Relaxed structures from a DFT study of 3-hexyne adsorbed on Si(100)-(2×1), with one Cl on each dimer atom

They can include metastable forms and reference structures, such as a clean host or a free molecule. Learned potentials proposed many of the starting structures, and made any amorphous part.

A slab (C6Cl8H26Si56), relaxed in r2SCAN+rVV10 with the first 32 atoms held:
96
Lattice="10.8715 0 0 0 10.8715 0 0 0 35" pbc="T T F"
H 0.805 0.805 5.004
H 6.24 0.804 5
H 1.913 1.913 5.004
H 7.35 1.914 5
H 3.523 3.523 5.004
H 8.958 3.522 5
H 4.63 4.63 5.004
H 10.068 4.632 5
H 0.804 6.24 5
H 6.241 6.241 5.004
H 7.348 7.348 5.004
H 1.914 7.35 5
H 3.522 8.958 5
H 8.959 8.959 5.004
H 4.632 10.068 5
H 10.066 10.066 5.004
Si 0 0 5.927
Si 5.436 0 5.927
Si 2.718 2.718 5.927
Si 8.154 2.718 5.927
Si 0 5.436 5.927
Si 5.436 5.436 5.927
Si 2.718 8.154 5.927
Si 8.154 8.154 5.927
Si 4.077 1.359 7.286
Si 9.513 1.359 7.286
Si 1.359 4.077 7.286
Si 6.795 4.077 7.286
Si 4.077 6.795 7.286
Si 9.513 6.795 7.286
Si 1.359 9.513 7.286
Si 6.795 9.513 7.286
Si 8.132 0.022 8.642
Si 5.457 2.697 8.642
Si 10.85 2.74 8.643
Si 8.175 5.414 8.643
Si 2.696 5.458 8.642
Si 0.022 8.132 8.642
Si 5.414 8.176 8.643
Si 2.739 10.85 8.643
Si 1.359 1.359 9.924
Si 4.075 4.076 9.921
Si 6.794 6.795 9.922
Si 9.513 9.513 9.922
Si 6.795 1.359 10.076
Si 9.512 4.076 10.078
Si 1.359 6.795 10.076
Si 4.077 9.514 10.078
Si -0.001 0 11.246
Si 2.718 2.718 11.245
Si 5.433 5.436 11.242
Si 8.155 8.154 11.242
Si 5.436 0.002 11.475
Si 8.153 2.716 11.474
Si 0.001 5.435 11.473
Si 2.717 8.155 11.473
Si 9.577 1.292 12.729
Si 4.011 1.426 12.728
Si 1.426 4.013 12.725
Si 6.724 4.139 12.721
Si 4.139 6.729 12.723
Si 9.45 6.861 12.722
Si 6.864 9.45 12.722
Si 1.291 9.577 12.726
Si 2.213 0.502 13.937
Si 0.504 2.216 13.938
Si 4.927 3.227 13.942
Si 3.216 4.938 13.945
Si 7.648 5.938 13.923
Si 5.942 7.65 13.925
Si 10.371 8.651 13.945
Si 8.661 10.363 13.942
Cl 2.708 0.004 15.876
Cl 0.01 2.713 15.876
Cl 5.426 2.732 15.879
Cl 2.696 5.448 15.869
Cl 8.124 5.445 15.867
Cl 0.011 8.134 15.87
Cl 5.465 8.137 15.87
Cl 8.163 10.858 15.879
H 3.093 8.335 17.571
H 10.364 5.151 17.685
H 4.422 6.388 18.438
H 9.049 7.174 18.4
C 2.958 7.983 18.601
C 10.495 5.58 18.684
C 0.812 6.415 18.681
C 1.773 7.144 18.656
H 5.087 7.923 19.016
H 8.362 5.688 19.071
C 9.231 6.347 19.087
C 4.224 7.257 19.067
H 2.799 8.879 19.209
H 10.646 4.732 19.361
H 9.336 6.758 20.091
H 4.112 6.913 20.096

A slab (C6Cl8H26Si56), relaxed in r2SCAN+rVV10 with the first 32 atoms held:
96
Lattice="10.8715 0 0 0 10.8715 0 0 0 35" pbc="T T F"
H 0.805 0.805 5.004
H 6.24 0.804 5
H 1.913 1.913 5.004
H 7.35 1.914 5
H 3.523 3.523 5.004
H 8.958 3.522 5
H 4.63 4.63 5.004
H 10.068 4.632 5
H 0.804 6.24 5
H 6.241 6.241 5.004
H 7.348 7.348 5.004
H 1.914 7.35 5
H 3.522 8.958 5
H 8.959 8.959 5.004
H 4.632 10.068 5
H 10.066 10.066 5.004
Si 0 0 5.927
Si 5.436 0 5.927
Si 2.718 2.718 5.927
Si 8.154 2.718 5.927
Si 0 5.436 5.927
Si 5.436 5.436 5.927
Si 2.718 8.154 5.927
Si 8.154 8.154 5.927
Si 4.077 1.359 7.286
Si 9.513 1.359 7.286
Si 1.359 4.077 7.286
Si 6.795 4.077 7.286
Si 4.077 6.795 7.286
Si 9.513 6.795 7.286
Si 1.359 9.513 7.286
Si 6.795 9.513 7.286
Si 8.133 0.022 8.643
Si 5.458 2.696 8.642
Si 10.85 2.74 8.642
Si 8.176 5.414 8.643
Si 2.696 5.458 8.642
Si 0.022 8.133 8.643
Si 5.415 8.175 8.643
Si 2.74 10.85 8.643
Si 1.358 1.359 9.922
Si 4.077 4.078 9.92
Si 6.796 6.795 9.922
Si 9.512 9.513 9.924
Si 6.796 1.359 10.076
Si 9.513 4.077 10.077
Si 1.359 6.795 10.077
Si 4.077 9.512 10.076
Si -0.001 0 11.246
Si 2.716 2.721 11.241
Si 5.436 5.436 11.242
Si 8.152 8.155 11.247
Si 8.154 2.717 11.474
Si 0 5.437 11.473
Si 2.719 8.153 11.474
Si 5.437 10.87 11.472
Si 9.577 1.294 12.728
Si 4.011 1.426 12.716
Si 1.425 4.014 12.724
Si 6.73 4.142 12.723
Si 4.144 6.728 12.723
Si 9.448 6.86 12.726
Si 6.859 9.447 12.729
Si 1.294 9.577 12.725
Si 2.215 0.508 13.929
Si 0.504 2.217 13.936
Si 4.93 3.221 13.93
Si 3.222 4.934 13.939
Si 7.649 5.94 13.936
Si 5.937 7.65 13.943
Si 10.368 8.658 13.939
Si 8.656 10.368 13.941
Cl 2.724 0.027 15.867
Cl 0.02 2.712 15.876
Cl 5.425 2.707 15.865
Cl 2.75 5.441 15.875
Cl 8.148 5.439 15.871
Cl 5.434 8.109 15.883
Cl 10.868 8.158 15.874
Cl 8.158 10.859 15.878
H 5.507 5.144 17.708
H 2.305 8.761 17.841
H 4.426 10.028 18.337
H 3.504 3.826 18.44
C 5.112 5.257 18.724
C 4.299 6.459 18.782
C 3.6 7.442 18.807
C 2.807 8.659 18.81
H 4.998 3.119 19.07
C 4.344 3.991 19.116
C 3.643 9.912 19.088
H 3.014 10.804 19.071
H 5.985 5.377 19.375
H 2.009 8.575 19.556
H 3.953 4.076 20.13
H 4.123 9.845 20.065

A slab (C6Cl8H26Si56), relaxed in r2SCAN+rVV10 with the first 32 atoms held:
96
Lattice="10.8715 0 0 0 10.8715 0 0 0 35" pbc="T T F"
H 0.805 0.805 5.004
H 6.24 0.804 5
H 1.913 1.913 5.004
H 7.35 1.914 5
H 3.523 3.523 5.004
H 8.958 3.522 5
H 4.63 4.63 5.004
H 10.068 4.632 5
H 0.804 6.24 5
H 6.241 6.241 5.004
H 7.348 7.348 5.004
H 1.914 7.35 5
H 3.522 8.958 5
H 8.959 8.959 5.004
H 4.632 10.068 5
H 10.066 10.066 5.004
Si 0 0 5.927
Si 5.436 0 5.927
Si 2.718 2.718 5.927
Si 8.154 2.718 5.927
Si 0 5.436 5.927
Si 5.436 5.436 5.927
Si 2.718 8.154 5.927
Si 8.154 8.154 5.927
Si 4.077 1.359 7.286
Si 9.513 1.359 7.286
Si 1.359 4.077 7.286
Si 6.795 4.077 7.286
Si 4.077 6.795 7.286
Si 9.513 6.795 7.286
Si 1.359 9.513 7.286
Si 6.795 9.513 7.286
Si 8.132 0.022 8.642
Si 5.458 2.696 8.642
Si 10.85 2.74 8.643
Si 8.176 5.414 8.643
Si 2.696 5.458 8.642
Si 0.022 8.132 8.643
Si 5.414 8.176 8.643
Si 2.74 10.85 8.643
Si 1.359 1.359 9.922
Si 4.077 4.077 9.92
Si 6.795 6.795 9.922
Si 9.513 9.512 9.922
Si 6.795 1.359 10.076
Si 9.513 4.077 10.077
Si 1.359 6.794 10.076
Si 4.077 9.512 10.077
Si -0.001 0 11.245
Si 2.719 2.718 11.243
Si 5.433 5.437 11.242
Si 8.154 8.154 11.245
Si 5.436 0 11.473
Si 8.153 2.717 11.472
Si 0.002 5.434 11.473
Si 2.718 8.152 11.473
Si 9.577 1.294 12.725
Si 4.012 1.425 12.724
Si 1.426 4.01 12.723
Si 6.727 4.141 12.72
Si 4.14 6.727 12.726
Si 9.448 6.859 12.724
Si 6.86 9.447 12.726
Si 1.293 9.577 12.724
Si 2.212 0.505 13.932
Si 0.501 2.215 13.938
Si 4.932 3.223 13.936
Si 3.218 4.932 13.944
Si 7.647 5.939 13.93
Si 5.937 7.649 13.936
Si 10.367 8.657 13.937
Si 8.657 10.368 13.938
Cl 2.708 0.011 15.871
Cl 0.036 2.715 15.877
Cl 5.446 2.719 15.867
Cl 2.706 5.409 15.877
Cl 8.138 5.436 15.867
Cl 5.443 8.139 15.874
Cl 10.867 8.159 15.873
Cl 8.166 10.864 15.876
H 2.836 2.705 17.501
H 10.234 5.991 17.88
H 8.834 3.98 18.482
C 2.627 2.862 18.566
C 1.541 3.818 18.694
H 1.435 1.063 18.786
C 0.62 4.592 18.778
C 10.351 5.49 18.847
H 3.542 3.288 18.991
H 3.161 0.832 19.108
C 2.321 1.517 19.232
C 9.051 4.764 19.209
H 8.214 5.463 19.224
H 10.546 6.282 19.577
H 9.132 4.297 20.191
H 2.135 1.647 20.298

A slab (C6Cl8H26Si56), relaxed in r2SCAN+rVV10 with the first 32 atoms held:
96
Lattice="10.8715 0 0 0 10.8715 0 0 0 35" pbc="T T F"
H 0.805 0.805 5.004
H 6.24 0.804 5
H 1.913 1.913 5.004
H 7.35 1.914 5
H 3.523 3.523 5.004
H 8.958 3.522 5
H 4.63 4.63 5.004
H 10.068 4.632 5
H 0.804 6.24 5
H 6.241 6.241 5.004
H 7.348 7.348 5.004
H 1.914 7.35 5
H 3.522 8.958 5
H 8.959 8.959 5.004
H 4.632 10.068 5
H 10.066 10.066 5.004
Si 0 0 5.927
Si 5.436 0 5.927
Si 2.718 2.718 5.927
Si 8.154 2.718 5.927
Si 0 5.436 5.927
Si 5.436 5.436 5.927
Si 2.718 8.154 5.927
Si 8.154 8.154 5.927
Si 4.077 1.359 7.286
Si 9.513 1.359 7.286
Si 1.359 4.077 7.286
Si 6.795 4.077 7.286
Si 4.077 6.795 7.286
Si 9.513 6.795 7.286
Si 1.359 9.513 7.286
Si 6.795 9.513 7.286
Si 8.133 0.022 8.642
Si 5.458 2.696 8.643
Si 10.85 2.74 8.643
Si 8.176 5.414 8.643
Si 2.696 5.457 8.642
Si 0.022 8.132 8.643
Si 5.414 8.176 8.642
Si 2.74 10.85 8.643
Si 1.359 1.36 9.923
Si 4.077 4.077 9.922
Si 6.795 6.795 9.921
Si 9.513 9.513 9.922
Si 6.796 1.359 10.077
Si 9.513 4.077 10.077
Si 1.359 6.794 10.076
Si 4.078 9.513 10.076
Si 0 0.001 11.244
Si 2.718 2.72 11.244
Si 5.437 5.436 11.243
Si 8.153 8.154 11.243
Si 5.438 0 11.472
Si 8.155 2.717 11.475
Si 0.001 5.435 11.473
Si 2.719 8.153 11.472
Si 9.581 1.295 12.728
Si 4.012 1.424 12.721
Si 1.423 4.01 12.727
Si 6.73 4.143 12.723
Si 4.144 6.73 12.724
Si 9.447 6.859 12.722
Si 6.861 9.447 12.726
Si 1.296 9.578 12.721
Si 2.22 0.499 13.935
Si 0.509 2.211 13.943
Si 4.932 3.222 13.933
Si 3.222 4.934 13.935
Si 7.651 5.939 13.938
Si 5.94 7.651 13.939
Si 10.37 8.656 13.931
Si 8.66 10.367 13.937
Cl 2.711 0.008 15.869
Cl 0.031 2.685 15.885
Cl 5.425 2.727 15.871
Cl 2.73 5.436 15.873
Cl 8.151 5.438 15.872
Cl 5.441 8.147 15.874
Cl 10.869 8.151 15.865
Cl 8.166 10.859 15.877
H 2.824 2.929 17.622
H 10.456 10.304 17.999
H 1.627 8.879 18.386
H 4.542 1.377 18.603
C 2.774 2.632 18.675
C 1.808 1.556 18.813
C 1.034 0.634 18.893
C 0.142 10.361 18.941
H 4.87 3.064 19.027
C 4.172 2.237 19.162
H 2.427 3.514 19.223
H 0.194 8.203 19.177
C 0.89 9.044 19.173
H 10.266 10.504 19.728
H 1.416 9.063 20.128
H 4.151 1.969 20.218

A slab (C6Cl8H26Si56), relaxed in r2SCAN+rVV10 with the first 32 atoms held:
96
Lattice="10.8715 0 0 0 10.8715 0 0 0 35" pbc="T T F"
H 0.805 0.805 5.004
H 6.24 0.804 5
H 1.913 1.913 5.004
H 7.35 1.914 5
H 3.523 3.523 5.004
H 8.958 3.522 5
H 4.63 4.63 5.004
H 10.068 4.632 5
H 0.804 6.24 5
H 6.241 6.241 5.004
H 7.348 7.348 5.004
H 1.914 7.35 5
H 3.522 8.958 5
H 8.959 8.959 5.004
H 4.632 10.068 5
H 10.066 10.066 5.004
Si 0 0 5.927
Si 5.436 0 5.927
Si 2.718 2.718 5.927
Si 8.154 2.718 5.927
Si 0 5.436 5.927
Si 5.436 5.436 5.927
Si 2.718 8.154 5.927
Si 8.154 8.154 5.927
Si 4.077 1.359 7.286
Si 9.513 1.359 7.286
Si 1.359 4.077 7.286
Si 6.795 4.077 7.286
Si 4.077 6.795 7.286
Si 9.513 6.795 7.286
Si 1.359 9.513 7.286
Si 6.795 9.513 7.286
Si 8.137 0.017 8.641
Si 5.454 2.702 8.64
Si 10.848 2.747 8.639
Si 8.178 5.417 8.649
Si 2.691 5.459 8.642
Si 0.025 8.125 8.646
Si 5.418 8.174 8.642
Si 2.737 10.846 8.643
Si 1.354 1.365 9.91
Si 4.066 4.079 9.92
Si 6.795 6.797 9.931
Si 9.514 9.502 9.925
Si 6.802 1.366 10.06
Si 9.535 4.099 10.086
Si 1.351 6.78 10.091
Si 4.065 9.492 10.074
Si -0.001 0.005 11.229
Si 2.693 2.731 11.237
Si 5.413 5.45 11.242
Si 8.165 8.142 11.265
Si 8.165 2.737 11.448
Si 5.431 10.87 11.428
Si 0.019 5.433 11.536
Si 2.715 8.12 11.489
Si 9.576 1.312 12.699
Si 4.017 1.426 12.657
Si 6.737 4.162 12.682
Si 6.835 9.457 12.688
Si 1.298 9.577 12.702
Si 1.462 4.001 12.799
Si 4.11 6.677 12.776
Si 9.459 6.88 12.8
Si 2.257 0.487 13.893
Si 0.523 2.154 13.934
Si 4.986 3.176 13.883
Si 7.604 5.96 13.941
Si 5.907 7.677 13.909
Si 10.34 8.768 13.94
Si 8.602 10.415 13.891
Si 3.255 4.866 14.088
Cl 0.348 5.636 15.21
Cl 5.748 2.404 15.646
Cl 2.837 0.037 15.824
Cl 5.423 8.225 15.843
Cl 8.097 10.845 15.841
Cl 0.018 2.385 15.925
C 2.911 5.245 15.896
Cl 7.909 5.45 15.926
Cl 10.813 8.737 15.955
C 1.693 5.581 16.34
H 5.002 5.031 16.351
C 4.058 5.137 16.89
H 3.65 3.046 17.339
H 4.149 6.076 17.442
C 1.266 5.945 17.724
H 0.774 6.92 17.678
H 10.272 4.833 17.77
C 3.899 3.968 17.864
H 2.159 6.067 18.338
H 4.828 3.802 18.412
H 0.77 3.953 18.45
C 0.309 4.937 18.364
H 3.108 4.159 18.589
H 0.027 5.277 19.361
